LiTlI2 (Cmcm)

This crystal was modelled from LiTlBr2 (Cmcm; itself a constructed crystal) by replacing Br by I.

How was it computed?
The geometry is from r2SCAN (our DFT code, 500 eV cutoff) under symmetry constraints. Values from the hybrid HSE06 (our DFT code) and PBEsol (our DFT code) follow a separate relaxation.

Computing times, on virtual CPUs of a shared Intel Xeon server
Method | k-points | One run
r2SCAN (our DFT code) | 6×6×3 | 2.7 min on 1 CPU
PBEsol (our DFT code) | 6×6×3 | 1.8 min on 1 CPU
r2SCAN+rVV10+SOC (our DFT code) | 6×6×3 | 2 min on 4 CPUs
DD-r2SCANH (VASP) | 3×3×2 | not given
HSE06 (our DFT code) | 4×4×2 | 2.1 min on 2 CPUs
One run is the wall time to compute the 8-atom cell from scratch, at fixed geometry with those k-points, plus any analysis of its bands, orbitals and charges, which differs between methods. One run of DD-r2SCANH (VASP) leaves out the run for its permittivity. Semilocal runs correct the energies, forces and stresses of HSE06 (our DFT code) for a coarse k-mesh, and a single run's time leaves them out.

A machine-learned potential finds that this structure, once disturbed, distorts and gains at least 8 meV per atom. Spin-orbit coupling is left out of the properties listed below, though the crystal holds I and Tl. The formation energy's elemental references include the I2 molecule. The HSE06 k-mesh is coarse, which can put its gap about 0.05 eV off.

Where are the atoms?
The crystal is orthorhombic, Cmcm (No. 63), with a = 4.619 Å, b = 15.652 Å, c = 8.243 Å. Its sites are Li 4c (0, 0.1187, 1/4); I 4a (0, 0, 0), 4c (0, 0.7128, 1/4); Tl 4c (0, 0.3842, 1/4). Li has 4 I at 2.74 to 2.77 Å; Tl has 6 I at 3.54 to 3.59 Å.

What does the calculation predict?
Property | r2SCAN | HSE06 | PBEsol
Band gap (eV) | 3.30 | 3.57 | 2.70
Formation energy (eV/atom) | −1.173 | −1.094 | −1.034
Volume per atom (Å³) | 37.25 | 37.78 | 35.05
Harmonic-mean electron mass (m_e) | 0.431 | 0.425 | 0.378
Harmonic-mean hole mass (m_e) | 0.55 | 0.52 | 0.47
Long-wavelength refractive index | 2.06 | n/a | 2.23

In r2SCAN the gap is indirect; the valence edge is mainly I p and Tl s; the conduction edge is mainly Tl p. The hybrid DD-r2SCANH in the program VASP disagrees on the band gap, giving 4.47 eV. mBEEF in the program VASP has no result, as its relaxation didn't settle in 14 steps.

What is known of its stability?
At 0 K, r2SCAN finds a vibration that is very soft or unstable.